Relaxed structures from a DFT study of these cases:
- (dimethylamino)dimethyl(octyl)silane adsorbed on bare Mo(110)
- the reaction SiMe2(nOct)(NMe2) → C12H28NSi* + H* (by C-H scission; SiMe2(nOct)(NMe2) = (dimethylamino)dimethyl(octyl)silane) on bare Mo(110)
- the reaction SiMe2(nOct)(NMe2) → SiMe2(nOct)* + NMe2* (SiMe2(nOct)(NMe2) = (dimethylamino)dimethyl(octyl)silane) on bare Mo(110)

They can include metastable forms and reference structures, such as a clean host or a free molecule. Learned potentials proposed many of the starting structures, and made any amorphous part.

A slab (C12H29Mo88NSi), relaxed in r2SCAN+rVV10 with the first 44 atoms held:
131
Lattice="12.9631 0 0 -6.1003 11.8623 0 0 0 30" pbc="T T F"
Mo 6.482 0 6
Mo 9.15 0.539 6
Mo 11.819 1.078 6
Mo 1.525 1.618 6
Mo 4.194 2.157 6
Mo 6.863 2.696 6
Mo 9.532 3.235 6
Mo -0.762 3.774 6
Mo 1.906 4.314 6
Mo 4.575 4.853 6
Mo 7.244 5.392 6
Mo -3.05 5.931 6
Mo -0.381 6.47 6
Mo 2.288 7.01 6
Mo 4.956 7.549 6
Mo 7.625 8.088 6
Mo -2.669 8.627 6
Mo 0 9.166 6
Mo 2.669 9.706 6
Mo 5.338 10.245 6
Mo -4.956 10.784 6
Mo -2.288 11.323 6
Mo 0 0 8.223
Mo 2.669 0.539 8.223
Mo 5.338 1.078 8.223
Mo 8.007 1.618 8.223
Mo 10.676 2.157 8.223
Mo 0.381 2.696 8.223
Mo 3.05 3.235 8.223
Mo 5.719 3.774 8.223
Mo 8.388 4.314 8.223
Mo -1.906 4.853 8.223
Mo 0.763 5.392 8.223
Mo 3.431 5.931 8.223
Mo 6.1 6.47 8.223
Mo 8.769 7.01 8.223
Mo -1.525 7.549 8.223
Mo 1.144 8.088 8.223
Mo 3.813 8.627 8.223
Mo 6.482 9.166 8.223
Mo -3.813 9.706 8.223
Mo -1.144 10.245 8.223
Mo 1.525 10.784 8.223
Mo 4.194 11.323 8.223
Mo 6.482 0.012 10.446
Mo 1.532 1.6 10.429
Mo 4.189 2.164 10.447
Mo 6.847 2.695 10.447
Mo 4.963 7.548 10.447
Mo 2.671 9.706 10.43
Mo 9.159 0.552 10.463
Mo 11.834 1.077 10.454
Mo 9.528 3.219 10.468
Mo -0.767 3.77 10.471
Mo 1.894 4.312 10.461
Mo 4.574 4.856 10.458
Mo 7.25 5.394 10.452
Mo -3.045 5.931 10.453
Mo -0.385 6.475 10.457
Mo 2.28 6.999 10.454
Mo 7.625 8.092 10.46
Mo -2.665 8.629 10.46
Mo 0.002 9.162 10.452
Mo 5.338 10.25 10.457
Mo -4.953 10.782 10.46
Mo -2.285 11.322 10.459
Mo 1.162 8.108 12.547
Mo -0.005 0.038 12.596
Mo 2.659 0.545 12.555
Mo 5.365 1.086 12.598
Mo 0.324 2.716 12.6
Mo 3.073 3.218 12.567
Mo 5.707 3.756 12.573
Mo 8.368 4.342 12.563
Mo -1.904 4.864 12.583
Mo 3.473 5.945 12.564
Mo 6.105 6.485 12.595
Mo 8.772 7.019 12.573
Mo -1.52 7.553 12.605
Mo 3.814 8.612 12.58
Mo 6.487 9.153 12.58
Mo -3.808 9.701 12.613
Mo -1.134 10.264 12.572
Mo 1.521 10.778 12.574
Mo 4.197 11.293 12.554
Mo 8.012 1.554 12.659
Mo 10.61 2.204 12.719
Mo 0.789 5.352 12.72
N 9.232 1.891 14.441
H 1.568 6.313 14.453
H 8.682 3.947 14.767
H 3.828 11.761 14.822
Si 0.365 3.942 14.981
H -1.508 7.516 15.003
H 0.016 1.069 15.128
H -3.735 9.072 15.115
C 9.449 0.746 15.337
C 8.667 2.964 15.275
C 1.416 5.524 15.253
H 7.046 10.502 15.405
H 2.257 2.406 15.505
H -1.929 4.894 15.527
H 2.43 5.23 15.538
H 7.635 2.737 15.562
H 2.172 0.016 15.802
H 8.505 0.372 15.755
C 1.285 2.599 15.977
H 11.234 3.213 16.028
C -1.226 4.178 15.966
C 0.496 1.297 16.1
H 0.965 6.112 16.055
C -1.426 7.775 16.075
H -0.831 8.69 16.141
H 10.116 1.027 16.164
H 9.255 3.119 16.187
C -3.532 9.181 16.201
H -2.867 10.046 16.297
C 7.372 10.664 16.447
C 1.324 0.087 16.497
H -3.41 7.049 16.488
H -0.872 6.961 16.541
C -2.803 7.94 16.69
H -0.335 1.426 16.804
H 7.477 8.547 16.82
C -4.843 9.428 16.93
H 1.494 3.009 16.975
H -1.003 4.505 16.988
H 6.454 10.789 17.033
H 1.755 0.23 17.497
H -2.703 8.002 17.78
H -4.633 9.527 18.003

A slab (C12H29Mo88NSi), relaxed in r2SCAN+rVV10 with the first 44 atoms held:
131
Lattice="12.9631 0 0 -6.1003 11.8623 0 0 0 30" pbc="T T F"
Mo 6.482 0 6
Mo 9.15 0.539 6
Mo 11.819 1.078 6
Mo 1.525 1.618 6
Mo 4.194 2.157 6
Mo 6.863 2.696 6
Mo 9.532 3.235 6
Mo -0.762 3.774 6
Mo 1.906 4.314 6
Mo 4.575 4.853 6
Mo 7.244 5.392 6
Mo -3.05 5.931 6
Mo -0.381 6.47 6
Mo 2.288 7.01 6
Mo 4.956 7.549 6
Mo 7.625 8.088 6
Mo -2.669 8.627 6
Mo 0 9.166 6
Mo 2.669 9.706 6
Mo 5.338 10.245 6
Mo -4.956 10.784 6
Mo -2.288 11.323 6
Mo 0 0 8.223
Mo 2.669 0.539 8.223
Mo 5.338 1.078 8.223
Mo 8.007 1.618 8.223
Mo 10.676 2.157 8.223
Mo 0.381 2.696 8.223
Mo 3.05 3.235 8.223
Mo 5.719 3.774 8.223
Mo 8.388 4.314 8.223
Mo -1.906 4.853 8.223
Mo 0.763 5.392 8.223
Mo 3.431 5.931 8.223
Mo 6.1 6.47 8.223
Mo 8.769 7.01 8.223
Mo -1.525 7.549 8.223
Mo 1.144 8.088 8.223
Mo 3.813 8.627 8.223
Mo 6.482 9.166 8.223
Mo -3.813 9.706 8.223
Mo -1.144 10.245 8.223
Mo 1.525 10.784 8.223
Mo 4.194 11.323 8.223
Mo 4.192 2.154 10.449
Mo 1.903 4.316 10.446
Mo -2.663 8.633 10.448
Mo 0.382 11.854 10.447
Mo 9.148 0.545 10.452
Mo 11.811 1.083 10.454
Mo 1.522 1.618 10.454
Mo 6.866 2.701 10.456
Mo 9.542 3.251 10.476
Mo -0.768 3.772 10.458
Mo 4.571 4.852 10.454
Mo 7.244 5.39 10.455
Mo 9.913 5.923 10.46
Mo -0.395 6.459 10.463
Mo 2.287 7.008 10.454
Mo 4.963 7.544 10.456
Mo 7.632 8.089 10.451
Mo 0.007 9.162 10.455
Mo 2.675 9.702 10.451
Mo 5.34 10.247 10.452
Mo -4.959 10.789 10.456
Mo -2.284 11.322 10.454
Mo 8.757 7.051 12.535
Mo 2.672 0.535 12.595
Mo 5.333 1.07 12.597
Mo 7.986 1.596 12.558
Mo 10.687 2.142 12.617
Mo 0.406 2.671 12.555
Mo 3.055 3.226 12.587
Mo 5.69 3.751 12.568
Mo 8.362 4.329 12.632
Mo 0.779 5.384 12.569
Mo 3.426 5.922 12.579
Mo 6.097 6.477 12.59
Mo -1.526 7.576 12.578
Mo 1.154 8.099 12.588
Mo 3.818 8.637 12.583
Mo 6.487 9.186 12.584
Mo -3.817 9.723 12.597
Mo -1.142 10.259 12.591
Mo 1.523 10.787 12.592
Mo 4.193 11.307 12.573
Mo 6.867 11.848 12.595
Mo -1.89 4.862 12.701
H 8.534 5.243 14.589
H 11.314 2.148 14.829
H 7.893 3.602 14.988
H 0.398 5.439 15.016
H 6.374 6.403 15.013
H -1.262 7.174 14.971
N -1.694 5.102 15.138
H 5.654 4.794 15.231
H 3.476 6.105 15.339
H -2.981 6.798 15.272
H 9.693 1.639 15.375
H -0.059 3.755 15.363
C 8.383 4.494 15.421
H 1.347 7.546 15.395
H 4.285 7.666 15.386
C -1.958 6.507 15.514
C 10.564 2.244 15.643
C -0.312 4.796 15.564
H 2.238 9.022 15.685
C 6.121 5.63 15.772
Si 10.1 4.014 15.998
C 3.918 6.85 16.026
C 1.763 8.177 16.199
C 7.423 5.166 16.413
H 11.05 1.765 16.498
H -0.113 9.221 16.507
H -0.165 5.011 16.632
H -1.774 6.68 16.583
C 5.11 6.227 16.742
H 7.914 6.028 16.88
C 2.829 7.384 16.946
C 0.64 8.684 17.088
H 7.193 4.466 17.225
H 4.766 5.445 17.431
H 5.597 6.993 17.357
H 2.361 6.551 17.487
H 0.146 7.858 17.608
H 3.284 8.028 17.71
C 10.247 4.298 17.843
H 1.024 9.367 17.851
H -1.72 4.051 18.217
H 10.008 5.316 18.153
H 9.542 3.632 18.349
